Relaxed structures from a DFT study of the aqueous oxidation of the In-N bond of In(OH)2(H2O)-NH2 (a cluster model of InN) by H2O2; 3 further explicit waters, multistep oxidation

They can include metastable forms and fragments. Learned potentials proposed many of the starting structures.

The reactants' complex (14 H, 1 In, 1 N and 8 O atoms, singlet), relaxed in B3LYP-D4 in a continuum of water:
24
pbc="F F F"
O -1.413 2.217 -0.205
In 0.151 0.835 -0.098
O 1.157 0.399 1.681
O -1.47 -0.572 0.733
N 1.753 2.286 -0.877
O 0.22 -3.05 -1.003
O -0.335 -3.004 0.33
O -3.495 0.635 -0.665
O 0.346 -0.542 -1.664
O 1.728 -2.178 1.77
H -1.19 2.951 -0.797
H 1.961 0.934 1.76
H -1.208 -1.508 0.543
H -2.313 -0.382 0.254
H 1.515 2.649 -1.804
H 2.669 1.834 -0.954
H 1.864 3.092 -0.256
H 0.461 -2.779 0.903
H -2.808 1.354 -0.551
H -4.253 0.913 -0.129
H 0.27 -2.066 -1.269
H 1.15 -0.375 -2.179
H 1.543 -1.187 1.778
H 1.697 -2.456 2.697

The products' complex (14 H, 1 In, 1 N and 8 O atoms, singlet), relaxed in B3LYP-D4 in a continuum of water:
24
pbc="F F F"
O 0.822 -1.661 0.208
In -0.38 0.039 0.275
O -1.962 0.192 1.613
O 0.059 1.622 -1.002
N -0.502 -0.225 -3.653
O -1.733 -0.795 -1.36
O 0.987 0.901 1.909
O 2.936 -0.982 1.646
O -0.762 0.493 3.955
O 0.412 0.854 -3.489
H 0.848 -2.022 -0.691
H 1.791 0.319 1.954
H 0.048 -1.024 -3.987
H 0.805 2.134 -0.656
H -1.125 0.033 -4.426
H -2.606 -0.371 -1.363
H -1.309 -0.585 -2.275
H 0.513 0.806 2.776
H 3.677 -0.693 1.092
H -2.619 -0.5 1.446
H -1.091 1.293 4.392
H -1.356 0.357 3.161
H 0.298 1.153 -2.533
H 2.249 -1.339 1.009

An intermediate (14 H, 1 In, 1 N and 8 O atoms, singlet), relaxed in B3LYP-D4 in a continuum of water:
24
pbc="F F F"
O -1.432 2.603 -0.386
In -0.272 0.86 -0.36
O 1.06 1.108 -1.997
O 1.246 1.781 1.144
N -1.471 0.075 1.411
O 1.853 -1.22 -1.099
O 0.793 -1.09 -0.102
O 2.075 -0.557 2.146
O -1.106 -2.72 -0.941
O -1.73 -0.258 -1.784
H -1.172 3.152 -1.14
H 1.67 1.838 -1.815
H 1.653 1.027 1.654
H 0.827 2.36 1.801
H -1.132 -0.835 1.734
H -1.423 0.715 2.209
H 1.75 -0.353 -1.595
H -2.46 -0.038 1.173
H 3.017 -0.764 2.055
H 1.639 -0.891 1.306
H -0.313 -2.215 -0.586
H -0.754 -3.333 -1.603
H -2.658 -0.015 -1.64
H -1.66 -1.232 -1.584

A reactant or product on its own (6 H, 1 In, 1 N and 4 O atoms, singlet), relaxed in B3LYP-D4 in a continuum of water:
12
pbc="F F F"
N 1.815 -0.648 -0.479
O 1.381 0.448 0.27
In -0.783 0.421 0.492
O -0.797 -1.411 -0.504
O -1.656 2.064 -0.376
O -1.133 0.275 2.506
H 2.483 -1.216 0.064
H 2.286 -0.337 -1.342
H -1.294 -1.344 -1.334
H -1.529 2.019 -1.337
H 0.981 -1.242 -0.734
H -1.753 0.972 2.774
